Relaxed crystal structures

MoCl3 (C2/m), relaxed in PBE:
{"group": "C2/m", "cell": {"a": 6.219, "b": 9.816, "c": 7.056, "beta": 96.91}, "sites": [["Mo", "4g", 0, 0.1381, 0], ["Cl", "4i", 0.1933, 0, 0.2385], ["Cl", "8j", 0.1981, 0.3289, 0.1893]]}

Cs3Mo2Cl9 (R3m), relaxed in PBE:
{"group": "R3m", "cell": {"a": 7.554, "c": 26.936}, "sites": [["Cs", "3a", 0, 0, 0], ["Cs", "3a", 0, 0, 0.2413], ["Cs", "3a", 0, 0, 0.7883], ["Mo", "3a", 0, 0, 0.4078], ["Mo", "3a", 0, 0, 0.5059], ["Cl", "9b", 0.1508, -0.1508, 0.3559], ["Cl", "9b", -0.1623, 0.1623, 0.4566], ["Cl", "9b", 0.1533, -0.1533, 0.5562]]}

Cs3W2Cl9 (R3m), relaxed in PBE:
{"group": "R3m", "cell": {"a": 7.697, "c": 25.901}, "sites": [["Cs", "3a", 0, 0, 0], ["Cs", "3a", 0, 0, 0.2353], ["Cs", "3a", 0, 0, 0.7843], ["W", "3a", 0, 0, 0.4073], ["W", "3a", 0, 0, 0.4994], ["Cl", "9b", 0.1494, -0.1494, 0.3541], ["Cl", "9b", -0.1671, 0.1671, 0.4527], ["Cl", "9b", 0.152, -0.152, 0.5504]]}

MoCl3 (Pmmn), relaxed in PBE:
{"group": "Pmmn", "origin": 2, "cell": {"a": 5.915, "b": 12.304, "c": 7.129}, "sites": [["Mo", "4f", 0.0206, 0.25, 0.2593], ["Cl", "2a", 0.25, 0.25, 0.5421], ["Cl", "4e", 0.25, 0.3919, 0.1179], ["Cl", "2b", 0.25, 0.75, 0.0042], ["Cl", "4e", 0.25, 0.8822, 0.6089]]}

CsNiCl3 (Pm-3m), relaxed in PBE:
{"group": "Pm-3m", "cell": {"a": 4.952}, "sites": [["Cs", "1b", 0.5, 0.5, 0.5], ["Ni", "1a", 0, 0, 0], ["Cl", "3d", 0.5, 0, 0]]}

CrMoCl6 (P-31m), relaxed in PBE:
{"group": "P-31m", "cell": {"a": 7.052, "c": 5.908}, "sites": [["Cr", "1a", 0, 0, 0], ["Mo", "1b", 0, 0, 0.5], ["Cl", "6k", 0.2676, 0, 0.239]]}

CsVMoCl6 (P3m1), relaxed in PBE:
{"group": "P3m1", "cell": {"a": 7.555, "c": 5.895}, "sites": [["Cs", "1b", "1/3", "2/3", 0.75], ["V", "1a", 0, 0, 0.0235], ["Mo", "1a", 0, 0, 0.4907], ["Cl", "3d", 0.154, -0.154, 0.254], ["Cl", "3d", -0.1461, 0.1461, 0.7562]]}

K3Mo2Cl9 (R3), relaxed in PBE:
{"group": "R3", "cell": {"a": 7.247, "c": 25.986}, "sites": [["K", "3a", 0, 0, 0], ["K", "3a", 0, 0, 0.2546], ["K", "3a", 0, 0, 0.7942], ["Mo", "3a", 0, 0, 0.4136], ["Mo", "3a", 0, 0, 0.5125], ["Cl", "9b", 0.2083, -0.1016, 0.3603], ["Cl", "9b", -0.2217, 0.1132, 0.4627], ["Cl", "9b", 0.2109, -0.1081, 0.563]]}

Cs2NiCl4 (I4/mmm), relaxed in PBE:
{"group": "I4/mmm", "cell": {"a": 5.054, "c": 16.798}, "sites": [["Cs", "4e", 0, 0, 0.3573], ["Ni", "2a", 0, 0, 0], ["Cl", "4c", 0, 0.5, 0], ["Cl", "4e", 0, 0, 0.1402]]}

Cs3Ni2Cl7 (I4/mmm), relaxed in PBE:
{"group": "I4/mmm", "cell": {"a": 5.009, "c": 26.743}, "sites": [["Cs", "2b", 0, 0, 0.5], ["Cs", "4e", 0, 0, 0.3178], ["Ni", "4e", 0, 0, 0.092], ["Cl", "2a", 0, 0, 0], ["Cl", "8g", 0, 0.5, 0.0922], ["Cl", "4e", 0, 0, 0.1805]]}

CsMnCl3 (Pm-3m), relaxed in PBE:
{"group": "Pm-3m", "cell": {"a": 5.13}, "sites": [["Cs", "1b", 0.5, 0.5, 0.5], ["Mn", "1a", 0, 0, 0], ["Cl", "3d", 0.5, 0, 0]]}
